Relaxed structures from a DFT study of a free-standing 0.8 nm thick (110) film of CoAl (Pm-3m); 4 atomic layers, with 8.9 O atoms/nm² adsorbed in an ordered layer on the top face

They can include metastable forms, forms that only their symmetry keeps from distorting, and reference structures, such as a clean host or a free molecule. Many lattices were held, and may come from another functional.

A film (4 Al, 4 Co and 1 O atoms), relaxed in PBEsol:
9
Lattice="2.8232 0 0 0 3.9926 0 0 0 21" pbc="T T F"
Al 1.427 0.18 7.428
Co 0.015 2.177 7.648
Co 0.015 0.185 9.527
Al 1.427 2.188 9.569
Al 1.427 0.209 11.492
Co 0.015 2.185 11.579
Co 0.015 0.104 13.359
Al 1.426 2.053 13.807
O 0.014 2.758 14.67

A film (4 Al, 4 Co and 1 O atoms), relaxed in PBEsol:
9
Lattice="2.8232 0 0 0 3.9926 0 0 0 21" pbc="T T F"
Al 1.397 0.149 7.415
Co 2.809 2.149 7.618
Co 2.81 0.132 9.519
Al 1.398 2.122 9.538
Al 1.4 0.103 11.479
Co 2.812 2.099 11.568
Al 1.404 1.948 13.582
Co 2.816 3.835 13.556
O 1.404 0.499 14.626
